Relaxed surfaces of NiSi2 (Fm-3m)

Miller indices refer to the conventional cell with roughly a = 5.4 Å. A slab's termination, or an adsorbate's site, needn't be the most stable one. Unless it was free, the lattice is the bulk crystal's, which may come from another functional.

A (110) slab with CO added as an adsorbate (CNi8OSi16), relaxed in RPBE with the first 12 atoms held:
26
Lattice="3.8744 5.4793 0 -3.8744 5.4793 0 0 0 19.7917" pbc="T T F"
Si -1.937 4.018 5.749
Si 1.937 4.018 5.749
Si -1.937 6.941 5.749
Si 1.937 6.941 5.749
Ni 0 0 5.753
Ni 0 5.479 5.753
Si 0 1.377 7.603
Si 0 4.103 7.603
Si 0 6.856 7.603
Si 0 9.582 7.603
Ni -1.937 2.74 7.806
Ni 1.937 2.74 7.806
Ni 0 0 9.488
Ni 0 5.479 9.488
Si -1.937 4.118 9.664
Si 1.937 6.841 9.664
Si 1.937 4.067 9.765
Si -1.937 6.891 9.765
Ni -1.937 2.74 11.53
Si -0.043 1.257 11.556
Si -0.043 4.222 11.556
Si 0.044 6.736 11.556
Si 0.044 9.702 11.556
Ni 1.938 2.739 11.781
C -1.937 8.218 13.599
O -1.936 8.215 14.754
